Relaxed surfaces of KBaNb4TaO9 (P4mm)

Miller indices refer to the conventional cell with roughly a = 4.1 Å, c = 12.2 Å. A slab's termination, or an adsorbate's site, needn't be the most stable one. Unless it was free, the lattice is the bulk crystal's, which may come from another functional.

A (001) slab (1 Ba, 1 K, 4 Nb, 9 O and 1 Ta atoms), relaxed in r2SCAN with the first 9 atoms held:
16
Lattice="4.1372 0 0 0 4.1372 0 0 0 26.0714" pbc="T T F"
O 2.069 0 6.655
O 0 2.069 6.655
Ta 0 0 6.791
Nb 2.069 0 8.754
Nb 0 2.069 8.754
O 2.069 2.069 8.8
Nb 0 0 10.81
O 2.069 0 10.892
O 0 2.069 10.892
O 0 0 12.883
Ba 2.069 2.069 12.946
O 2.069 0 14.877
O 0 2.069 14.877
Nb 0 0 15.039
O 0 0 16.851
K 2.069 2.069 16.956

A (001) slab (1 Ba, 1 K, 4 Nb, 9 O and 1 Ta atoms), relaxed in r2SCAN with the first 7 atoms held:
16
Lattice="4.1372 0 0 0 4.1372 0 0 0 26.0714" pbc="T T F"
K 2.069 2.069 6.587
O 0 0 6.693
Nb 0 0 8.506
O 2.069 0 8.667
O 0 2.069 8.667
O 0 0 10.638
Ba 2.069 2.069 10.63
Nb 0 0 12.715
O 2.069 0 12.675
O 0 2.069 12.675
Nb 2.069 0 14.807
Nb 0 2.069 14.807
O 2.069 2.069 14.753
Ta 0 0 16.768
O 2.069 0 16.905
O 0 2.069 16.905

A (001) slab with H added as an adsorbate (4 Ba, 1 H, 4 K, 16 Nb, 36 O and 4 Ta atoms), relaxed in r2SCAN with the first 28 atoms held:
65
Lattice="8.2744 0 0 0 8.2744 0 0 0 26.0714" pbc="T T F"
K 2.069 2.069 6.587
K 6.206 2.069 6.587
K 2.069 6.206 6.587
K 6.206 6.206 6.587
O 0 0 6.693
O 4.137 0 6.693
O 0 4.137 6.693
O 4.137 4.137 6.693
Nb 0 0 8.506
Nb 4.137 0 8.506
Nb 0 4.137 8.506
Nb 4.137 4.137 8.506
O 2.069 0 8.667
O 6.206 0 8.667
O 0 2.069 8.667
O 4.137 2.069 8.667
O 2.069 4.137 8.667
O 6.206 4.137 8.667
O 0 6.206 8.667
O 4.137 6.206 8.667
O 0 0 10.638
O 4.137 0 10.638
Ba 2.069 2.069 10.63
Ba 6.206 2.069 10.63
O 0 4.137 10.638
O 4.137 4.137 10.638
Ba 2.069 6.206 10.63
Ba 6.206 6.206 10.63
O 4.135 2.066 12.677
O 8.273 2.067 12.663
O 2.066 4.135 12.677
Nb 4.135 4.135 12.718
O 6.204 4.135 12.677
Nb 8.273 4.136 12.717
O 4.135 6.204 12.677
O 8.273 6.204 12.663
O 2.067 8.273 12.663
Nb 4.136 8.273 12.717
O 6.204 8.273 12.663
Nb 8.273 8.273 12.718
O 2.065 2.065 14.753
Nb 4.134 2.063 14.817
O 6.204 2.065 14.753
Nb 8.271 2.068 14.793
Nb 2.063 4.134 14.817
Nb 6.206 4.134 14.817
O 2.065 6.204 14.753
Nb 4.134 6.206 14.817
O 6.204 6.204 14.753
Nb 8.272 6.201 14.794
Nb 2.068 8.271 14.793
Nb 6.201 8.272 14.794
Ta 4.134 4.134 16.781
Ta 8.271 4.133 16.79
Ta 4.133 8.271 16.79
O 4.134 2.065 16.908
O 8.271 2.072 16.89
O 2.065 4.134 16.908
O 6.203 4.134 16.908
O 4.134 6.203 16.908
O 8.271 6.195 16.89
O 2.072 8.271 16.89
O 6.195 8.271 16.89
Ta 8.271 8.271 16.919
H 0.001 0.001 18.716

A (001) slab with S added as an adsorbate (4 Ba, 4 K, 16 Nb, 36 O, 1 S and 4 Ta atoms), relaxed in r2SCAN with the first 28 atoms held:
65
Lattice="8.2744 0 0 0 8.2744 0 0 0 26.0714" pbc="T T F"
K 2.069 2.069 6.587
K 6.206 2.069 6.587
K 2.069 6.206 6.587
K 6.206 6.206 6.587
O 0 0 6.693
O 4.137 0 6.693
O 0 4.137 6.693
O 4.137 4.137 6.693
Nb 0 0 8.506
Nb 4.137 0 8.506
Nb 0 4.137 8.506
Nb 4.137 4.137 8.506
O 2.069 0 8.667
O 6.206 0 8.667
O 0 2.069 8.667
O 4.137 2.069 8.667
O 2.069 4.137 8.667
O 6.206 4.137 8.667
O 0 6.206 8.667
O 4.137 6.206 8.667
O 0 0 10.638
O 4.137 0 10.638
Ba 2.069 2.069 10.63
Ba 6.206 2.069 10.63
O 0 4.137 10.638
O 4.137 4.137 10.638
Ba 2.069 6.206 10.63
Ba 6.206 6.206 10.63
O 2.063 0 12.65
O 0 2.063 12.65
Nb 0.001 0.001 12.706
Nb 4.138 0 12.72
O 6.214 0 12.651
O 4.138 2.066 12.68
Nb 0 4.138 12.72
O 2.066 4.138 12.68
Nb 4.138 4.138 12.731
O 6.21 4.139 12.68
O 0 6.214 12.651
O 4.139 6.21 12.68
Nb 2.079 0 14.783
Nb 6.196 0 14.786
Nb 4.137 2.045 14.814
Nb 0 2.079 14.783
O 2.063 2.063 14.771
O 6.211 2.063 14.772
Nb 2.045 4.137 14.814
Nb 6.229 4.137 14.814
Nb 0 6.196 14.786
O 2.063 6.211 14.772
Nb 4.137 6.229 14.814
O 6.211 6.211 14.772
Ta 4.136 4.136 16.772
Ta 8.274 4.134 16.789
Ta 4.134 8.274 16.789
O 8.273 2.041 16.863
O 4.136 2.064 16.906
O 2.064 4.136 16.906
O 6.209 4.135 16.906
O 4.135 6.209 16.906
O 8.273 6.228 16.865
O 2.041 8.273 16.863
O 6.228 8.273 16.865
Ta 8.273 8.273 17.3
S 8.273 8.273 19.472

A (001) slab (4 Ba, 4 K, 16 Nb, 36 O and 4 Ta atoms), relaxed in r2SCAN with the first 28 atoms held:
64
Lattice="8.2744 0 0 0 8.2744 0 0 0 26.0714" pbc="T T F"
K 2.069 2.069 6.587
K 6.206 2.069 6.587
K 2.069 6.206 6.587
K 6.206 6.206 6.587
O 0 0 6.693
O 4.137 0 6.693
O 0 4.137 6.693
O 4.137 4.137 6.693
Nb 0 0 8.506
Nb 4.137 0 8.506
Nb 0 4.137 8.506
Nb 4.137 4.137 8.506
O 2.069 0 8.667
O 6.206 0 8.667
O 0 2.069 8.667
O 4.137 2.069 8.667
O 2.069 4.137 8.667
O 6.206 4.137 8.667
O 0 6.206 8.667
O 4.137 6.206 8.667
O 0 0 10.638
O 4.137 0 10.638
Ba 2.069 2.069 10.63
Ba 6.206 2.069 10.63
O 0 4.137 10.638
O 4.137 4.137 10.638
Ba 2.069 6.206 10.63
Ba 6.206 6.206 10.63
Nb 0.001 0.001 12.715
O 2.069 0 12.673
Nb 4.137 0 12.716
O 6.207 0.001 12.675
O 0 2.069 12.673
O 4.138 2.069 12.672
Nb 0 4.137 12.716
O 2.069 4.138 12.672
Nb 4.138 4.138 12.715
O 6.206 4.138 12.673
O 0.001 6.207 12.675
O 4.138 6.206 12.673
Nb 2.068 0.001 14.804
Nb 6.208 0.001 14.804
Nb 0.001 2.068 14.804
O 2.07 2.07 14.75
Nb 4.138 2.07 14.801
O 6.207 2.069 14.751
Nb 2.07 4.138 14.801
Nb 6.207 4.138 14.803
Nb 0.001 6.208 14.804
O 2.069 6.207 14.751
Nb 4.138 6.207 14.803
O 6.206 6.206 14.751
Ta -0.001 -0.001 16.764
Ta 4.137 0.001 16.762
Ta 0.001 4.137 16.762
Ta 4.138 4.138 16.76
O 2.071 0.002 16.903
O 6.205 0.002 16.904
O 0.002 2.071 16.903
O 4.138 2.071 16.9
O 2.071 4.138 16.9
O 6.205 4.138 16.901
O 0.002 6.205 16.904
O 4.138 6.205 16.901
